Relaxed structures from a DFT study of Ti on Si's site at the 90° Shockley partial in Si (Fd-3m)

They can include metastable forms and reference structures, such as a clean host or a free molecule. Learned potentials proposed many of the starting structures, and made any amorphous part.

The defect in the dipole's cell (Si575Ti, charge -2, net moment 1.9 μB), relaxed in r2SCAN:
576
Lattice="18.8602 -18.9094 0.0129 21.0645 18.9094 -0.0214 0 0 15.3992" pbc="T T T"
Si 19.63 -16.151 0.014
Si 21.819 -15.347 0.018
Si 15.044 -13.025 0.009
Si 21.732 -12.989 0.013
Si 17.268 -12.219 0.014
Si 23.918 -12.156 0.013
Si 10.541 -9.877 0.018
Si 17.25 -9.851 0.012
Si 23.898 -9.813 0.01
Si 19.477 -9.058 0.012
Si 19.516 -6.697 0.013
Si 26.135 -6.685 0.003
Si 8.261 -5.882 0.01
Si 15.066 -5.904 0.007
Si 21.744 -5.899 0.011
Si 28.349 -5.919 0.024
Si 28.414 -3.573 0.041
Si 15.171 -3.539 0.008
Si 21.859 -3.541 0.012
Si 3.678 -2.754 0.017
Si 17.443 -2.762 0.008
Si 24.093 -2.741 0.004
Si 17.751 -0.415 0.017
Si 24.398 -0.394 -0.003
Si 1.076 0.396 0.022
Si 19.986 0.396 0.003
Si 20.268 2.744 0.012
Si 26.985 2.713 0.003
Si 33.953 2.651 -0.008
Si 7.338 2.792 0.002
Si 13.749 2.886 0.018
Si 22.512 3.547 0.014
Si 29.289 3.452 0.034
Si 36.17 3.513 -0.006
Si 15.96 3.593 0.009
Si 29.335 5.839 0.039
Si 16.02 5.929 0.008
Si 22.621 5.904 0.009
Si 31.588 6.629 0.001
Si 18.231 6.701 0.004
Si 24.862 6.686 0.014
Si 18.252 9.047 0.001
Si 24.894 9.051 0.006
Si 13.85 9.819 0.019
Si 20.458 9.847 -0.002
Si 27.127 9.837 0.014
Si 13.825 12.152 0.042
Si 20.422 12.202 -0.009
Si 27.104 12.21 0
Si 22.63 12.997 -0.007
Si 22.534 15.355 -0.013
Si 30.602 -2.75 0.069
Si 3.343 -0.395 0.078
Si 7.629 0.429 0.072
Si 13.355 0.603 0.266
Si 31.279 -0.551 0.857
Si 11.14 0.612 1.258
Si 11.724 -3.43 1.807
Si 33.449 -0.631 1.75
Si 10.579 2.864 1.761
Si 16.299 -16.156 1.927
Si 18.503 -15.352 1.937
Si 18.409 -12.995 1.935
Si 25.021 -12.955 1.923
Si 13.881 -12.269 1.935
Si 20.618 -12.2 1.936
Si 13.885 -9.875 1.929
Si 20.591 -9.843 1.934
Si 27.187 -9.813 1.906
Si 16.123 -9.071 1.939
Si 29.407 -9.091 1.925
Si 9.426 -9.043 1.943
Si 22.799 -9.039 1.935
Si 29.406 -6.77 1.931
Si 16.164 -6.695 1.942
Si 22.832 -6.688 1.935
Si 9.435 -6.639 1.931
Si 18.409 -5.911 1.939
Si 25.047 -5.902 1.928
Si 11.686 -5.829 1.87
Si 4.835 -3.529 1.946
Si 18.52 -3.549 1.944
Si 25.141 -3.549 1.932
Si 33.778 -2.932 1.927
Si 20.769 -2.751 1.936
Si 14.06 -2.708 1.911
Si 21.028 -0.399 1.939
Si 27.597 -0.417 1.92
Si 23.28 0.403 1.91
Si 37.675 0.392 1.875
Si 16.976 2.743 1.938
Si 23.608 2.749 1.939
Si 4.07 2.764 1.932
Si 32.706 3.361 1.922
Si 19.2 3.54 1.938
Si 25.892 3.511 1.942
Si 6.223 3.611 1.905
Si 12.715 3.723 1.923
Si 32.706 5.782 1.92
Si 19.304 5.893 1.93
Si 25.978 5.883 1.938
Si 12.736 6.031 1.929
Si 14.954 6.728 1.932
Si 21.525 6.697 1.932
Si 8.34 6.772 1.862
Si 28.259 9.043 1.944
Si 14.956 9.055 1.936
Si 21.559 9.056 1.926
Si 17.157 9.837 1.925
Si 23.781 9.851 1.927
Si 17.12 12.179 1.917
Si 23.756 12.215 1.921
Si 19.309 12.987 1.915
Si 25.979 13.015 1.925
Si 19.209 15.339 1.901
Si 21.393 16.145 1.908
Si 21.058 18.502 1.906
Si 31.589 -5.973 1.988
Si 31.569 -3.63 2.021
Si 27.358 -2.775 1.958
Si 7.06 -2.704 1.956
Si 14.539 -0.382 2.011
Si 4.475 0.417 1.998
Si 16.757 0.391 1.966
Si 30.352 2.642 2.02
Si 28.234 6.651 1.969
Si 6.789 -0.337 2.107
Si 29.795 0.333 2.381
Si 11.241 -0.345 3.467
Si 34.337 0.347 3.711
Si 9.467 3.684 3.695
Si 26.086 -9.065 3.839
Si 12.771 -9.038 3.846
Si 12.792 -6.639 3.826
Si 10.664 -2.651 3.755
Si 36.615 -0.416 3.793
Si 1.084 0.403 3.834
Si 26.515 0.371 3.823
Si 33.982 2.704 3.822
Si 13.691 2.775 3.829
Si 36.203 3.529 3.83
Si 9.448 6.009 3.764
Si 18.243 9.027 3.845
Si 20.448 9.836 3.849
Si 20.416 12.193 3.84
Si 27.145 12.264 3.848
Si 22.621 12.989 3.842
Si 22.52 15.346 3.833
Si 18.117 16.139 3.832
Si 19.633 -16.147 3.863
Si 21.821 -15.343 3.868
Si 15.057 -13.014 3.856
Si 21.726 -12.992 3.862
Si 17.28 -12.217 3.86
Si 23.919 -12.192 3.858
Si 10.544 -9.875 3.862
Si 17.257 -9.852 3.859
Si 23.886 -9.848 3.856
Si 19.481 -9.061 3.86
Si 19.518 -6.702 3.86
Si 26.091 -6.736 3.852
Si 28.307 -6.032 3.851
Si 15.052 -5.877 3.866
Si 21.741 -5.902 3.86
Si 8.323 -5.801 3.864
Si 28.329 -3.723 3.863
Si 34.835 -3.64 3.876
Si 15.131 -3.502 3.873
Si 21.848 -3.547 3.859
Si 8.314 -3.387 3.855
Si 3.654 -2.76 3.859
Si 24.074 -2.753 3.855
Si 17.422 -2.75 3.872
Si 3.322 -0.401 3.864
Si 17.722 -0.402 3.934
Si 24.294 -0.398 3.851
Si 13.441 0.418 3.905
Si 19.982 0.395 3.894
Si 20.272 2.744 3.865
Si 26.978 2.705 3.891
Si 7.292 2.895 3.857
Si 15.911 3.538 3.857
Si 22.515 3.548 3.861
Si 29.346 5.831 3.914
Si 16 5.888 3.852
Si 22.627 5.909 3.856
Si 31.6 6.63 3.852
Si 18.214 6.678 3.853
Si 24.868 6.697 3.856
Si 11.643 6.769 3.85
Si 11.639 9.089 3.854
Si 24.908 9.07 3.851
Si 13.856 9.819 3.859
Si 27.145 9.875 3.857
Si 13.839 12.146 3.874
Si 16.029 12.934 3.858
Si 30.463 -2.854 3.984
Si 29.312 3.433 3.97
Si 7.701 0.604 4.124
Si 29.871 -0.622 4.561
Si 9.907 0.605 5.124
Si 27.681 -0.607 5.586
Si 10.445 2.85 5.628
Si 11.715 -3.439 5.741
Si 33.448 -0.437 5.698
Si 37.718 0.397 5.716
Si 8.352 6.749 5.715
Si 21.113 18.511 5.749
Si 16.292 -16.156 5.785
Si 18.499 -15.358 5.791
Si 18.406 -12.999 5.79
Si 25.017 -12.943 5.797
Si 13.933 -12.212 5.783
Si 20.615 -12.208 5.79
Si 20.582 -9.852 5.788
Si 13.91 -9.836 5.771
Si 27.191 -9.827 5.76
Si 16.144 -9.053 5.784
Si 22.79 -9.057 5.782
Si 29.399 -9.067 5.79
Si 9.427 -9.047 5.789
Si 16.179 -6.687 5.782
Si 22.813 -6.711 5.786
Si 29.397 -6.744 5.795
Si 9.435 -6.646 5.786
Si 31.607 -6.014 5.814
Si 18.422 -5.909 5.786
Si 25.024 -5.939 5.779
Si 11.682 -5.836 5.765
Si 31.584 -3.691 5.841
Si 18.534 -3.551 5.787
Si 25.085 -3.603 5.786
Si 4.816 -3.54 5.778
Si 27.295 -2.896 5.774
Si 20.781 -2.751 5.789
Si 33.712 -2.806 5.764
Si 7.028 -2.705 5.77
Si 14.023 -2.702 5.823
Si 21.067 -0.402 5.806
Si 4.305 0.408 5.821
Si 23.301 0.408 5.797
Si 16.961 2.74 5.789
Si 4.069 2.774 5.783
Si 23.599 2.757 5.791
Si 19.192 3.534 5.785
Si 25.868 3.535 5.791
Si 32.854 3.504 5.783
Si 6.228 3.63 5.801
Si 12.661 3.577 5.756
Si 12.703 5.923 5.761
Si 19.299 5.891 5.78
Si 25.969 5.901 5.786
Si 32.777 5.878 5.774
Si 14.921 6.677 5.772
Si 21.522 6.691 5.78
Si 28.221 6.679 5.805
Si 14.944 9.014 5.772
Si 21.556 9.051 5.774
Si 28.254 9.061 5.785
Si 17.152 9.798 5.772
Si 23.778 9.843 5.775
Si 17.132 12.138 5.765
Si 23.749 12.207 5.767
Si 19.312 12.981 5.765
Si 25.968 13.007 5.768
Si 19.227 15.339 5.756
Si 21.411 16.147 5.763
Si 6.519 -0.371 5.883
Si 16.598 0.399 5.86
Si 30.628 2.686 5.873
Si 14.276 -0.342 5.954
Si 31.269 0.378 6.101
Si 9.813 -0.373 7.311
Si 10.413 -2.681 7.597
Si 26.762 0.342 7.596
Si 34.511 0.358 7.614
Si 9.462 3.674 7.588
Si 9.438 5.997 7.642
Si 19.628 -16.15 7.722
Si 21.818 -15.348 7.721
Si 15.061 -13.004 7.716
Si 21.73 -12.99 7.716
Si 17.283 -12.207 7.718
Si 23.916 -12.16 7.714
Si 10.546 -9.866 7.716
Si 17.256 -9.842 7.715
Si 23.894 -9.817 7.711
Si 12.781 -9.056 7.699
Si 19.482 -9.053 7.715
Si 26.103 -9.035 7.687
Si 12.815 -6.672 7.677
Si 19.518 -6.693 7.717
Si 26.126 -6.695 7.703
Si 8.261 -5.88 7.709
Si 15.069 -5.901 7.709
Si 21.746 -5.898 7.715
Si 28.342 -5.935 7.72
Si 28.39 -3.591 7.725
Si 34.827 -3.646 7.658
Si 8.188 -3.507 7.698
Si 15.174 -3.536 7.71
Si 21.855 -3.539 7.719
Si 3.679 -2.752 7.721
Si 17.447 -2.759 7.714
Si 24.09 -2.745 7.713
Si 17.759 -0.413 7.728
Si 24.449 -0.401 7.67
Si 36.722 -0.415 7.661
Si 1.074 0.397 7.743
Si 20 0.394 7.721
Si 20.267 2.744 7.714
Si 27.017 2.705 7.679
Si 34.004 2.696 7.714
Si 7.335 2.792 7.702
Si 13.746 2.886 7.718
Si 29.325 3.447 7.729
Si 22.51 3.546 7.715
Si 36.213 3.539 7.705
Si 15.957 3.595 7.709
Si 29.353 5.843 7.711
Si 16.018 5.93 7.705
Si 22.619 5.904 7.708
Si 31.604 6.642 7.699
Si 11.644 6.737 7.682
Si 18.23 6.699 7.705
Si 24.859 6.687 7.711
Si 18.252 9.043 7.702
Si 11.641 9.061 7.688
Si 24.892 9.054 7.703
Si 13.861 9.786 7.697
Si 20.457 9.847 7.699
Si 27.122 9.849 7.706
Si 13.849 12.107 7.705
Si 20.423 12.202 7.694
Si 27.1 12.22 7.696
Si 16.031 12.926 7.673
Si 22.63 12.998 7.695
Si 22.536 15.357 7.693
Si 18.116 16.129 7.674
Si 30.612 -2.881 7.801
Si 3.342 -0.394 7.788
Si 7.626 0.429 7.771
Si 13.352 0.603 7.967
Si 31.179 -0.631 8.229
Si 11.137 0.612 8.958
Si 33.325 -0.627 9.368
Si 11.724 -3.429 9.507
Si 10.578 2.864 9.46
Si 18.503 -15.353 9.648
Si 18.41 -12.995 9.642
Si 25.019 -12.957 9.625
Si 13.886 -12.262 9.639
Si 20.619 -12.199 9.64
Si 13.888 -9.869 9.632
Si 20.593 -9.842 9.637
Si 27.183 -9.818 9.608
Si 16.127 -9.067 9.642
Si 29.399 -9.094 9.627
Si 9.428 -9.04 9.642
Si 22.802 -9.037 9.638
Si 29.399 -6.773 9.634
Si 16.168 -6.691 9.645
Si 22.838 -6.685 9.638
Si 9.436 -6.637 9.63
Si 18.414 -5.908 9.644
Si 25.055 -5.897 9.63
Si 11.686 -5.827 9.571
Si 4.834 -3.53 9.649
Si 18.528 -3.545 9.65
Si 25.154 -3.544 9.638
Si 33.771 -2.919 9.597
Si 14.06 -2.707 9.613
Si 20.78 -2.747 9.646
Si 21.083 -0.398 9.645
Si 27.638 -0.422 9.633
Si 23.366 0.394 9.62
Si 37.667 0.387 9.636
Si 16.974 2.748 9.639
Si 23.623 2.746 9.628
Si 4.07 2.763 9.636
Si 32.722 3.377 9.632
Si 19.199 3.54 9.64
Si 25.904 3.501 9.625
Si 6.222 3.609 9.607
Si 12.714 3.723 9.623
Si 32.712 5.794 9.622
Si 19.303 5.894 9.632
Si 25.983 5.878 9.624
Si 12.735 6.031 9.63
Si 14.953 6.726 9.632
Si 21.524 6.697 9.632
Si 28.233 6.666 9.637
Si 8.338 6.768 9.563
Si 14.957 9.052 9.636
Si 21.558 9.057 9.627
Si 28.257 9.053 9.625
Si 17.156 9.835 9.623
Si 23.781 9.851 9.627
Si 17.119 12.176 9.617
Si 23.756 12.215 9.623
Si 19.308 12.986 9.618
Si 25.979 13.014 9.626
Si 19.208 15.337 9.61
Si 21.392 16.144 9.614
Si 21.054 18.501 9.635
Si 16.299 -16.159 9.65
Si 31.621 -6.1 9.66
Si 31.636 -3.803 9.666
Si 27.377 -2.775 9.656
Si 7.059 -2.704 9.657
Si 14.538 -0.381 9.712
Si 4.477 0.416 9.704
Si 16.755 0.395 9.668
Si 30.372 2.671 9.708
Si 6.791 -0.338 9.809
Si 29.858 0.348 9.821
Si 11.24 -0.346 11.166
Si 9.468 3.682 11.396
Si 12.77 -9.037 11.548
Si 26.097 -9.046 11.541
Si 12.792 -6.638 11.526
Si 10.663 -2.652 11.455
Si 36.496 -0.431 11.505
Si 34.134 0.262 11.471
Si 1.09 0.403 11.547
Si 33.929 2.649 11.546
Si 13.691 2.776 11.529
Si 36.16 3.5 11.541
Si 9.448 6.007 11.465
Si 24.874 6.691 11.549
Si 18.24 9.03 11.547
Si 24.91 9.065 11.547
Si 20.412 12.192 11.544
Si 27.146 12.257 11.546
Si 16.021 12.939 11.549
Si 22.619 12.987 11.544
Si 22.516 15.343 11.538
Si 18.099 16.14 11.532
Si 19.636 -16.147 11.57
Si 21.824 -15.339 11.571
Si 15.038 -13.037 11.562
Si 21.73 -12.987 11.564
Si 17.265 -12.228 11.564
Si 23.924 -12.184 11.559
Si 10.544 -9.875 11.563
Si 17.252 -9.86 11.562
Si 23.896 -9.836 11.558
Si 19.479 -9.063 11.562
Si 19.524 -6.701 11.562
Si 26.116 -6.71 11.554
Si 28.331 -5.979 11.558
Si 15.051 -5.877 11.567
Si 21.751 -5.895 11.563
Si 8.323 -5.804 11.564
Si 28.387 -3.651 11.571
Si 34.816 -3.633 11.565
Si 15.131 -3.501 11.574
Si 21.87 -3.539 11.565
Si 8.314 -3.389 11.555
Si 30.607 -2.966 11.577
Si 3.652 -2.763 11.563
Si 17.422 -2.748 11.572
Si 24.104 -2.738 11.566
Si 3.326 -0.404 11.57
Si 17.732 -0.401 11.628
Si 24.403 -0.39 11.577
Si 13.438 0.419 11.603
Si 19.999 0.394 11.585
Si 26.668 0.368 11.608
Si 20.279 2.744 11.561
Si 26.983 2.722 11.581
Si 7.293 2.893 11.558
Si 15.909 3.545 11.56
Si 22.525 3.544 11.554
Si 29.275 3.497 11.63
Si 15.997 5.896 11.558
Si 22.631 5.906 11.552
Si 29.331 5.868 11.579
Si 31.594 6.632 11.553
Si 18.213 6.68 11.553
Si 11.642 6.768 11.551
Si 11.637 9.088 11.556
Si 13.859 9.802 11.569
Si 20.447 9.836 11.55
Si 27.148 9.866 11.554
Si 13.843 12.121 11.593
Si 30.55 -0.66 11.809
Si 7.705 0.603 11.824
Si 9.91 0.605 12.825
Si 10.446 2.85 13.328
Si 11.714 -3.44 13.44
Si 27.89 -0.496 13.448
Si 33.032 -0.528 13.427
Si 37.671 0.381 13.398
Si 8.352 6.749 13.414
Si 21.084 18.507 13.441
Si 16.276 -16.169 13.483
Si 18.486 -15.363 13.49
Si 18.401 -13.003 13.49
Si 25.018 -12.942 13.497
Si 13.9 -12.238 13.483
Si 20.613 -12.205 13.489
Si 13.897 -9.855 13.471
Si 20.588 -9.846 13.488
Si 27.191 -9.827 13.46
Si 9.426 -9.051 13.49
Si 16.133 -9.064 13.483
Si 29.395 -9.065 13.489
Si 22.799 -9.042 13.482
Si 16.175 -6.694 13.48
Si 22.836 -6.69 13.486
Si 29.393 -6.743 13.499
Si 9.434 -6.65 13.486
Si 31.597 -6.018 13.528
Si 18.419 -5.912 13.484
Si 25.053 -5.901 13.48
Si 11.68 -5.837 13.464
Si 18.535 -3.554 13.483
Si 25.16 -3.554 13.486
Si 4.818 -3.547 13.478
Si 20.783 -2.75 13.485
Si 27.382 -2.791 13.496
Si 33.712 -2.808 13.463
Si 7.029 -2.707 13.47
Si 14.021 -2.702 13.521
Si 21.078 -0.402 13.496
Si 4.315 0.409 13.52
Si 23.316 0.407 13.486
Si 16.964 2.741 13.487
Si 30.473 2.683 13.509
Si 4.074 2.774 13.482
Si 23.603 2.757 13.488
Si 32.754 3.44 13.483
Si 19.196 3.535 13.482
Si 25.868 3.537 13.492
Si 6.231 3.631 13.501
Si 12.662 3.577 13.456
Si 32.742 5.83 13.476
Si 12.704 5.923 13.462
Si 19.302 5.892 13.478
Si 25.969 5.901 13.485
Si 14.919 6.685 13.483
Si 21.527 6.689 13.477
Si 28.223 6.67 13.507
Si 14.939 9.024 13.494
Si 21.558 9.049 13.473
Si 28.254 9.053 13.487
Si 17.147 9.806 13.472
Si 23.782 9.838 13.473
Si 17.121 12.146 13.463
Si 23.751 12.202 13.466
Si 19.303 12.983 13.466
Si 25.971 12.998 13.469
Si 19.209 15.34 13.458
Si 21.397 16.145 13.462
Si 31.597 -3.701 13.554
Si 6.526 -0.373 13.583
Si 14.275 -0.342 13.649
Si 16.597 0.4 13.551
Ti 30.435 0.179 14.03
Si 9.816 -0.374 15.012
Si 34.379 0.301 15.222
Si 10.413 -2.682 15.297
Si 36.64 -0.415 15.326
Si 26.682 0.358 15.32
Si 9.464 3.675 15.288
Si 9.44 5.999 15.341
Si 12.775 -9.063 15.397
Si 26.106 -9.027 15.385
Si 12.812 -6.677 15.376
Si 34.811 -3.65 15.364
Si 8.189 -3.509 15.398
Si 11.646 6.739 15.381
Si 11.642 9.063 15.386
Si 16.021 12.929 15.378
Si 18.098 16.136 15.376
